Relaxed surfaces of CaPdAl (Pbcm)

Miller indices refer to the conventional cell with roughly a = 5.7 Å, b = 7.9 Å, c = 5.6 Å. A slab's termination, or an adsorbate's site, needn't be the most stable one. Unless it was free, the lattice is the bulk crystal's, which may come from another functional.

A (100) slab with O added as an adsorbate (16 Al, 16 Ca, 1 O and 16 Pd atoms), relaxed in RPBE with the first 24 atoms held:
49
Lattice="5.6851 7.9254 0 -5.6851 7.9254 0 0 0 25.0949" pbc="T T F"
Ca -1.421 4.603 6.307
Ca -4.264 7.285 6.307
Ca 1.421 7.285 6.307
Ca -1.421 12.528 6.307
Pd 1.421 4.176 7.544
Pd -1.421 7.712 7.544
Pd 4.264 7.712 7.544
Pd 1.421 12.101 7.544
Al 0 1.981 7.812
Al -2.843 9.907 7.812
Al 0 9.907 7.812
Al 2.843 9.907 7.812
Al -2.843 5.944 8.931
Al 0 5.944 8.931
Al 2.843 5.944 8.931
Al 0 13.869 8.931
Pd -1.421 3.778 9.15
Pd -4.264 8.11 9.15
Pd 1.421 8.11 9.15
Pd -1.421 11.703 9.15
Ca 1.421 3.205 10.481
Ca -1.421 8.683 10.481
Ca 4.264 8.683 10.481
Ca 1.421 11.13 10.481
Ca -1.419 4.862 11.973
Ca -4.302 7.147 12.109
Ca 1.463 7.146 12.109
Ca -1.419 12.598 12.171
Pd -1.42 7.801 13.431
Pd 1.373 4.109 13.535
Pd 4.265 7.666 13.497
Pd 1.474 12.035 13.535
Al -0.009 1.9 13.561
Al 2.857 9.827 13.559
Al -2.889 9.92 13.734
Al 0.051 9.919 13.732
Pd -1.418 3.876 14.574
Al 2.81 5.84 14.825
Al -2.84 6 14.762
Al 0.002 6.001 14.761
Al 0.037 13.767 14.825
Pd -4.291 8.097 15.034
Pd 1.455 8.097 15.033
Pd -1.418 11.633 15.075
Ca -1.419 8.647 16.277
Ca 4.265 8.192 16.538
Ca 0.51 3.078 16.589
Ca 2.342 11.002 16.589
O -1.416 2.288 17.298

A (100) slab with O added as an adsorbate (16 Al, 16 Ca, 1 O and 16 Pd atoms), relaxed in RPBE with the first 24 atoms held:
49
Lattice="5.6851 7.9254 0 -5.6851 7.9254 0 0 0 25.0949" pbc="T T F"
Ca -1.421 4.603 6.307
Ca -4.264 7.285 6.307
Ca 1.421 7.285 6.307
Ca -1.421 12.528 6.307
Pd 1.421 4.176 7.544
Pd -1.421 7.712 7.544
Pd 4.264 7.712 7.544
Pd 1.421 12.101 7.544
Al 0 1.981 7.812
Al -2.843 9.907 7.812
Al 0 9.907 7.812
Al 2.843 9.907 7.812
Al -2.843 5.944 8.931
Al 0 5.944 8.931
Al 2.843 5.944 8.931
Al 0 13.869 8.931
Pd -1.421 3.778 9.15
Pd -4.264 8.11 9.15
Pd 1.421 8.11 9.15
Pd -1.421 11.703 9.15
Ca 1.421 3.205 10.481
Ca -1.421 8.683 10.481
Ca 4.264 8.683 10.481
Ca 1.421 11.13 10.481
Ca -1.427 4.741 12.118
Ca -4.264 7.125 12.106
Ca 1.421 7.164 12.143
Ca -1.415 12.667 12.118
Pd 1.421 12.03 13.321
Pd 1.421 4.154 13.447
Pd -1.488 7.7 13.536
Pd 4.331 7.7 13.536
Al -0.005 1.995 13.573
Al -2.837 9.92 13.573
Al 0.011 9.876 13.667
Al 2.831 9.876 13.667
Al -2.874 5.833 14.848
Al -0.004 5.938 14.822
Al 2.847 5.938 14.822
Al 0.032 13.758 14.848
Pd -4.264 8.293 14.94
Pd -1.367 3.71 15.005
Pd -1.476 11.636 15.005
Pd 1.421 8.128 15.083
O 1.421 13.582 16.079
Ca 1.421 3.34 16.286
Ca -1.383 8.655 16.289
Ca 4.225 8.655 16.289
Ca 1.421 11.344 16.343

A (100) slab (16 Al, 16 Ca and 16 Pd atoms), relaxed in RPBE with the first 24 atoms held:
48
Lattice="5.6851 7.9254 0 -5.6851 7.9254 0 0 0 25.0949" pbc="T T F"
Ca -1.421 4.603 6.307
Ca -4.264 7.285 6.307
Ca 1.421 7.285 6.307
Ca -1.421 12.528 6.307
Pd 1.421 4.176 7.544
Pd -1.421 7.712 7.544
Pd 4.264 7.712 7.544
Pd 1.421 12.101 7.544
Al 0 1.981 7.812
Al -2.843 9.907 7.812
Al 0 9.907 7.812
Al 2.843 9.907 7.812
Al -2.843 5.944 8.931
Al 0 5.944 8.931
Al 2.843 5.944 8.931
Al 0 13.869 8.931
Pd -1.421 3.778 9.15
Pd -4.264 8.11 9.15
Pd 1.421 8.11 9.15
Pd -1.421 11.703 9.15
Ca 1.421 3.205 10.481
Ca -1.421 8.683 10.481
Ca 4.264 8.683 10.481
Ca 1.421 11.13 10.481
Ca -1.421 4.719 12.116
Ca -4.263 7.165 12.115
Ca 1.421 7.165 12.115
Ca -1.421 12.645 12.114
Pd 1.42 4.144 13.434
Pd -1.421 7.737 13.436
Pd 4.264 7.736 13.435
Pd 1.422 12.069 13.434
Al 0 1.978 13.673
Al -2.844 9.904 13.67
Al 0 9.904 13.67
Al 2.842 9.904 13.673
Al -2.843 5.94 14.778
Al -0.001 5.94 14.778
Al 2.843 5.939 14.776
Al -0.001 13.865 14.776
Pd -1.422 3.749 15.056
Pd -4.264 8.131 15.052
Pd 1.42 8.131 15.052
Pd -1.422 11.673 15.052
Ca 1.421 3.325 16.284
Ca -1.422 8.555 16.282
Ca 4.263 8.551 16.283
Ca 1.419 11.25 16.284
